Relaxed crystal structures

LuScN2 (R-3m), relaxed in r2SCAN:
{"group": "R-3m", "cell": {"a": 3.273, "c": 16.024}, "sites": [["Lu", "3a", 0, 0, 0], ["Sc", "3b", 0, 0, 0.5], ["N", "6c", 0, 0, 0.247]]}
